Relaxed structures from a DFT study of Al in place of Hf paired with a vacancy of O at the 180° domain wall on (100) in polar orthorhombic (Pca21) Hf0.5Zr0.5O2

They can include metastable forms and reference structures, such as a clean host or a free molecule. Learned potentials proposed many of the starting structures, and made any amorphous part.

The defect with the wall at one place (AlHf31O127Zr32, charge +1), relaxed in r2SCAN+rVV10:
191
Lattice="5.0629 5.039 0 -5.0629 5.039 0 -0.0854 -0.0874 41.9046" pbc="T T T"
Hf 0.115 4.916 0.155
Hf 0.115 9.955 0.155
O -2.815 5.769 0.575
O 2.248 5.769 0.575
O -1.221 3.421 1.248
O -1.221 8.46 1.248
O 1.297 3.582 1.356
O 1.297 8.621 1.356
O -0.463 0.793 1.916
O -0.464 5.832 1.917
Zr -2.413 4.905 2.432
Zr 2.649 4.905 2.432
Hf 0.074 2.566 2.764
Hf 0.073 7.604 2.764
O -3.098 6.655 3.224
O 1.965 6.656 3.224
O -1.166 3.946 3.847
O 3.897 3.946 3.847
O -3.72 3.937 3.988
O 1.343 3.936 3.989
O -0.596 1.575 4.511
O -0.596 6.614 4.511
Zr -2.452 2.57 5.042
Zr -2.452 7.609 5.042
Hf 0.076 4.907 5.381
Hf 0.076 9.946 5.381
O -3.151 5.892 5.879
O 1.912 5.892 5.879
O -1.188 3.551 6.453
O -1.188 8.59 6.452
O 1.331 3.55 6.621
O 1.331 8.589 6.62
O -0.615 0.883 7.134
O -0.615 5.922 7.134
Zr -2.467 4.938 7.665
Zr 2.596 4.938 7.664
Hf 0.056 2.591 8.001
Hf 0.057 7.629 8
O -3.171 6.653 8.517
O 1.892 6.654 8.516
O -1.201 3.962 9.074
O 3.862 3.961 9.072
O -3.749 3.969 9.247
O 1.314 3.967 9.248
O -0.639 1.598 9.761
O -0.639 6.637 9.76
Zr -2.483 2.595 10.288
Zr 2.581 2.596 10.286
Hf 0.043 4.937 10.622
Hf 0.042 9.976 10.62
O -3.197 5.929 11.15
O 1.87 5.925 11.146
O -1.219 3.586 11.701
O -1.22 8.626 11.696
O 1.3 3.577 11.88
O 1.298 8.616 11.873
O -0.653 0.916 12.387
O -0.657 5.956 12.385
Zr -2.504 4.97 12.905
Zr 2.563 4.968 12.911
Hf 0.026 2.617 13.245
Hf 0.022 7.659 13.243
O -3.214 6.673 13.793
O 1.854 6.685 13.772
O -1.235 3.986 14.328
O 3.831 3.985 14.317
O -3.779 4.012 14.495
O 1.281 3.998 14.509
O -0.681 1.627 15.014
O -0.678 6.652 15.013
Zr -2.518 2.63 15.519
Zr 2.553 2.627 15.539
Hf -5.047 4.976 15.871
Hf -0.006 4.95 15.868
O 1.806 5.963 16.392
O -3.234 5.983 16.468
O -1.239 8.667 16.925
O -1.258 3.605 16.973
O 1.276 3.584 17.149
O 1.276 8.634 17.09
O -0.68 0.961 17.649
O -0.707 5.966 17.639
Zr 2.516 5.042 18.12
Zr -2.545 4.969 18.175
Hf -0.021 2.675 18.535
Hf 0.034 7.652 18.453
O 1.855 6.729 19.032
O -3.327 6.582 19.287
O 3.79 3.998 19.49
O -1.264 4.045 19.611
O -3.855 3.973 19.67
O 1.267 4.081 19.73
O -0.73 1.699 20.277
O -0.716 6.67 20.26
Zr 2.621 2.806 20.712
Zr -2.502 2.741 20.826
Hf 5.012 4.998 21.02
Hf 0.08 5.085 21.231
O 1.859 6.04 21.677
O -3.419 4.441 22.032
O -1.161 8.742 22.027
O 1.399 3.524 22.322
O -1.107 3.616 22.291
O -0.604 0.933 22.832
O -0.619 6.107 22.994
Zr 2.722 4.856 23.459
Zr -2.303 4.904 23.654
Hf 0.109 2.552 23.762
O -3.153 6.614 24.155
Al 0.145 7.323 24.2
O 1.855 6.543 24.254
O -1.134 8.704 24.719
O -3.765 3.755 24.862
O -1.139 3.801 24.923
O 1.376 3.889 24.952
O -0.54 1.449 25.498
O -0.523 6.488 25.661
Zr -2.449 7.501 26.043
Zr -2.453 2.424 26.06
Hf 0.124 9.803 26.332
Hf 0.176 4.747 26.439
O -2.895 5.599 26.636
O 2.256 5.611 26.749
O 1.257 3.197 27.512
O -1.27 3.567 27.514
O 1.246 8.249 27.487
O -1.265 8.594 27.465
O 0.216 0.623 28.189
O 0.288 5.653 28.26
Zr -2.686 4.803 28.645
Zr 2.427 4.803 28.687
Hf -0.112 2.457 28.998
Hf -0.103 7.497 28.981
O -2.071 6.595 29.327
O 2.997 6.601 29.38
O -3.907 3.885 30.046
O 1.163 3.878 30.065
O -1.365 3.837 30.175
O 3.71 3.82 30.173
O 0.539 1.507 30.721
O 0.523 6.569 30.738
Zr 2.411 2.491 31.268
Zr 2.41 7.537 31.272
Hf -0.113 4.827 31.596
Hf -0.113 9.862 31.605
O -1.976 5.791 32.036
O 3.093 5.793 32.04
O 1.147 3.457 32.653
O 1.146 8.503 32.655
O -1.371 3.47 32.805
O -1.373 8.506 32.803
O 0.555 0.796 33.328
O 0.555 5.832 33.33
Zr -2.644 4.849 33.886
Zr 2.417 4.848 33.884
Hf -0.113 2.505 34.222
Hf -0.114 7.542 34.222
O -1.963 6.58 34.687
O 3.099 6.579 34.688
O -3.92 3.884 35.267
O 1.143 3.884 35.268
O -1.371 3.885 35.425
O 3.692 3.885 35.424
O 0.56 1.518 35.959
O 0.56 6.558 35.96
Zr -2.648 2.519 36.504
Zr 2.415 2.519 36.504
Hf -0.115 4.855 36.844
Hf -0.115 9.894 36.843
O -1.966 5.826 37.316
O 3.097 5.826 37.316
O 1.145 3.5 37.895
O 1.145 8.539 37.895
O -1.378 3.479 38.027
O -1.378 8.518 38.026
O 0.516 0.8 38.615
O 0.516 5.839 38.615
Zr -2.626 4.871 39.118
Zr 2.437 4.871 39.118
Hf -0.145 2.536 39.453
Hf -0.145 7.575 39.453
O -2.108 6.678 39.906
O 2.955 6.678 39.906
O -3.848 3.828 40.528
O 1.214 3.828 40.528
O -1.303 4.036 40.625
O 3.76 4.036 40.625
O 0.184 1.637 41.267
O 0.184 6.676 41.267
Zr -2.633 2.506 41.731
Zr 2.429 2.506 41.731

The defect with the wall at one place (AlHf31O127Zr32, charge +1), relaxed in r2SCAN+rVV10:
191
Lattice="5.0629 5.039 0 -5.0629 5.039 0 -0.0854 -0.0874 41.9046" pbc="T T T"
Hf 0.115 4.912 0.156
Hf 0.115 9.951 0.156
O -2.815 5.767 0.576
O 2.248 5.767 0.576
O -1.22 3.421 1.249
O -1.22 8.46 1.249
O 1.299 3.58 1.358
O 1.299 8.618 1.357
O -0.462 0.792 1.918
O -0.462 5.831 1.918
Zr -2.412 4.905 2.433
Zr 2.651 4.906 2.433
Hf 0.076 2.565 2.765
Hf 0.076 7.604 2.765
O -3.095 6.656 3.226
O 1.968 6.656 3.226
O -1.163 3.947 3.848
O 3.9 3.947 3.847
O -3.717 3.938 3.989
O 1.345 3.938 3.989
O -0.594 1.577 4.512
O -0.594 6.616 4.512
Zr -2.448 2.573 5.043
Zr -2.448 7.612 5.043
Hf 0.08 4.909 5.381
Hf 0.08 9.949 5.381
O -3.147 5.895 5.879
O 1.915 5.895 5.879
O -1.184 3.555 6.454
O -1.184 8.594 6.453
O 1.335 3.554 6.621
O 1.335 8.593 6.62
O -0.61 0.887 7.135
O -0.61 5.926 7.135
Zr -2.462 4.943 7.664
Zr 2.6 4.944 7.664
Hf 0.062 2.595 8
Hf 0.062 7.634 7.999
O -3.165 6.659 8.517
O 1.898 6.66 8.516
O -1.194 3.969 9.073
O 3.868 3.968 9.071
O -3.743 3.975 9.246
O 1.319 3.974 9.247
O -0.633 1.606 9.76
O -0.633 6.644 9.76
Zr -2.476 2.603 10.287
Zr 2.588 2.604 10.285
Hf 0.05 4.945 10.621
Hf 0.049 9.983 10.619
O -3.19 5.938 11.149
O 1.876 5.934 11.145
O -1.212 3.595 11.7
O -1.212 8.636 11.695
O 1.308 3.586 11.879
O 1.306 8.625 11.872
O -0.645 0.926 12.385
O -0.649 5.966 12.384
Zr -2.496 4.981 12.903
Zr 2.571 4.979 12.909
Hf 0.034 2.627 13.244
Hf 0.03 7.669 13.241
O -3.206 6.684 13.793
O 1.863 6.696 13.772
O -1.225 3.999 14.327
O 3.841 3.997 14.315
O -3.769 4.024 14.494
O 1.29 4.009 14.508
O -0.673 1.639 15.012
O -0.67 6.664 15.011
Zr -2.508 2.643 15.518
Zr 2.563 2.641 15.536
Hf -5.037 4.989 15.868
Hf 0.004 4.963 15.866
O 1.814 5.978 16.391
O -3.227 6 16.469
O -1.228 8.682 16.921
O -1.248 3.619 16.972
O 1.288 3.6 17.15
O 1.288 8.651 17.089
O -0.671 0.976 17.645
O -0.701 5.982 17.633
Zr 2.529 5.058 18.119
Zr -2.536 4.987 18.174
Hf 0.043 7.667 18.447
Hf -0.01 2.69 18.533
O 1.858 6.74 19.031
O -3.326 6.591 19.3
O 3.802 4.013 19.484
O -1.251 4.065 19.608
O -3.84 3.985 19.67
O 1.281 4.091 19.734
O -0.708 6.688 20.245
O -0.736 1.714 20.261
Zr 2.638 2.823 20.719
Zr -2.495 2.755 20.825
Hf -0.037 -0.017 21.008
Hf 0.084 5.101 21.216
O 1.856 6.063 21.68
O -3.419 4.453 22.046
O -1.151 8.777 22.019
O 1.417 3.54 22.342
O -1.094 3.639 22.284
O -0.605 0.975 22.799
O -0.659 6.151 22.94
Zr 2.74 4.9 23.465
Zr -2.287 4.938 23.646
Hf 0.108 2.575 23.763
O -3.201 6.598 24.202
Al 0.121 7.334 24.182
O 1.805 6.544 24.261
O -1.122 8.725 24.698
O -3.748 3.767 24.912
O -1.137 3.824 24.918
O 1.379 3.9 24.992
O -0.68 1.395 25.424
O -0.637 6.445 25.56
Zr -2.459 2.449 26.073
Zr -2.443 7.545 26.054
Hf 0.107 9.84 26.351
Hf 0.109 4.784 26.468
O -3.099 5.743 26.777
O 1.953 5.76 26.882
O -1.176 8.522 27.405
O -1.179 3.44 27.471
O 1.346 3.403 27.578
O 1.333 8.458 27.552
O -0.458 0.73 28.166
O -0.496 5.773 28.226
Zr -2.469 4.832 28.676
Zr 2.626 4.834 28.691
Hf 0.11 2.49 29.012
Hf 0.133 7.542 29.008
O -2.854 6.682 29.356
O 2.256 6.694 29.364
O -1.279 3.744 30.123
O -3.824 4.061 30.128
O 1.244 4.06 30.128
O -1.267 8.755 30.108
O 0.251 6.668 30.848
O 0.21 1.625 30.855
Zr 2.386 2.494 31.291
Zr 2.402 7.535 31.297
Hf -0.111 4.833 31.611
Hf -0.114 9.863 31.623
O -2.079 5.742 31.992
O 2.981 5.73 31.994
O 1.151 3.424 32.689
O 1.155 8.465 32.693
O -1.365 3.476 32.802
O -1.367 8.508 32.796
O 0.516 0.754 33.361
O 0.514 5.794 33.362
Zr -2.653 4.833 33.892
Zr 2.407 4.832 33.891
Hf -0.119 2.496 34.228
Hf -0.118 7.534 34.227
O -1.986 6.58 34.672
O 3.076 6.58 34.67
O -3.923 3.878 35.284
O 1.139 3.877 35.283
O -1.375 3.874 35.426
O 3.688 3.874 35.424
O 0.547 1.516 35.969
O 0.547 6.555 35.97
Zr -2.654 2.51 36.507
Zr 2.409 2.511 36.507
Hf -0.118 4.845 36.847
Hf -0.117 9.883 36.847
O -1.974 5.814 37.313
O 3.089 5.814 37.312
O 1.144 3.49 37.903
O 1.144 8.529 37.903
O -1.381 3.471 38.028
O -1.381 8.51 38.027
O 0.51 0.791 38.619
O 0.51 5.83 38.62
Zr -2.628 4.864 39.12
Zr 2.435 4.864 39.119
Hf -0.146 2.529 39.456
Hf -0.146 7.568 39.456
O -2.112 6.673 39.906
O 2.951 6.673 39.906
O -3.849 3.824 40.532
O 1.214 3.824 40.531
O -1.304 4.031 40.626
O 3.759 4.031 40.626
O 0.178 1.634 41.27
O 0.178 6.673 41.27
Zr -2.631 2.504 41.732
Zr 2.432 2.504 41.732
